Relaxed structures: P63/mmc Sm(0001) on Pm-3m CuAu3(111)

7 cells of Sm(0001) on 3 of CuAu3(111), with [1-540] along [1-21]; the film is strained by +1.9% and +1.9% in the plane and −1.2% along its normal. The learned potential PET-MAD placed the film on the substrate, for up to three pairs of terminations. DFT then relaxed up to 6 Å on each side of the interface, with the rest of the substrate held and the rest of the film rigid, and the same atoms of each slab alone.

The interface (Au45Cu15Sm28), relaxed in r2SCAN+rVV10:
88
Lattice="0 9.7949 0 -8.4826 -4.8975 0 0 0 33.6" pbc="T T F"
Au -7.085 -4.086 6.652
Au -5.65 -1.61 6.652
Au -7.05 0.805 6.652
Au -4.257 0.812 6.652
Au -1.395 0.805 6.652
Au -8.477 3.287 6.652
Au -2.822 3.287 6.652
Au -4.223 5.702 6.652
Au -1.43 5.709 6.652
Cu -8.481 -1.628 6.83
Cu -2.826 -1.628 6.83
Cu -5.653 3.27 6.83
Au -7.06 -2.451 9.03
Au -4.248 -2.452 9.031
Cu -5.661 0.004 9.004
Au -2.828 0.01 9.031
Cu -0.006 0.004 9.004
Au -7.075 2.446 9.031
Au -4.233 2.447 9.03
Au -1.42 2.446 9.031
Au -5.656 4.907 9.031
Cu -2.833 4.901 9.004
Au -0.001 4.907 9.031
Au -1.405 7.344 9.03
Cu -5.655 -3.265 11.33
Au -7.069 -0.816 11.33
Au -4.241 -0.816 11.33
Au -1.414 -0.816 11.33
Au -5.655 1.632 11.33
Cu -2.828 1.632 11.33
Au 0 1.633 11.33
Au -7.069 4.081 11.33
Au -4.241 4.081 11.33
Au -1.414 4.081 11.33
Au -2.828 6.53 11.33
Cu 0 6.53 11.33
Au -1.583 0.897 13.482
Au -5.634 -1.707 13.603
Cu -5.623 3.333 13.561
Cu -0.059 3.265 13.619
Au -6.988 5.677 13.639
Au -1.342 5.746 13.644
Cu -2.807 8.145 13.587
Au -7.094 0.777 13.665
Au -4.301 0.863 13.707
Au -8.451 3.265 13.657
Au -2.867 3.324 13.682
Au -4.157 5.768 13.809
Cu -0.348 0.339 15.513
Cu -5.468 -0.411 15.837
Au -7.31 -2.413 15.936
Au -5.805 2.061 15.885
Au -2.872 -0.286 15.973
Cu -2.223 5.888 16.025
Au -1.609 2.53 16.116
Au -8.058 0.268 16.328
Au -3.893 4.046 16.328
Au -6.6 4.606 16.401
Au -4.53 7.024 16.398
Au -0.62 7.777 16.359
Sm -3.83 1.601 18.05
Sm -0.212 0.881 18.322
Sm -1.475 4.439 18.436
Sm -6.238 -1.199 18.492
Sm -7.311 2.333 18.515
Sm -2.618 7.866 18.504
Sm -5.029 5.21 18.787
Sm -4.234 -0.442 21.344
Sm -6.719 -3.236 21.42
Sm -7.88 0.235 21.436
Sm -1.834 2.304 21.357
Sm -5.379 2.982 21.436
Sm -0.54 8.655 21.413
Sm -2.98 5.867 21.458
Sm -6.257 -1.136 24.286
Sm -0.198 0.963 24.286
Sm -3.833 1.662 24.286
Sm -7.469 2.362 24.286
Sm -1.41 4.461 24.286
Sm -5.045 5.161 24.286
Sm -2.622 7.959 24.286
Sm -4.645 -2.543 27.044
Sm -8.28 -1.843 27.044
Sm -2.221 0.255 27.044
Sm -5.857 0.955 27.044
Sm -3.433 3.754 27.044
Sm -7.069 4.453 27.044
Sm -1.01 6.552 27.044

The strained slab of P63/mmc Sm(0001) alone (Sm28), relaxed in r2SCAN+rVV10:
28
Lattice="0 9.7949 0 -8.4826 -4.8975 0 0 0 21.6" pbc="T T F"
Sm -6.236 -1.163 6.535
Sm -0.176 0.935 6.534
Sm -3.81 1.634 6.531
Sm -7.445 2.333 6.536
Sm -1.387 4.434 6.537
Sm -5.021 5.134 6.539
Sm -2.598 7.93 6.535
Sm -6.64 -3.269 9.301
Sm -4.216 -0.47 9.299
Sm -7.851 0.229 9.302
Sm -1.793 2.327 9.301
Sm -5.426 3.026 9.3
Sm -3.003 5.827 9.303
Sm -0.58 8.625 9.3
Sm -6.233 -1.167 12.224
Sm -0.174 0.932 12.224
Sm -3.809 1.632 12.224
Sm -7.445 2.332 12.224
Sm -1.386 4.43 12.224
Sm -5.021 5.13 12.224
Sm -2.598 7.929 12.224
Sm -4.621 -2.574 14.982
Sm -8.257 -1.874 14.982
Sm -2.198 0.225 14.982
Sm -5.833 0.924 14.982
Sm -3.409 3.723 14.982
Sm -7.045 4.423 14.982
Sm -0.986 6.522 14.982
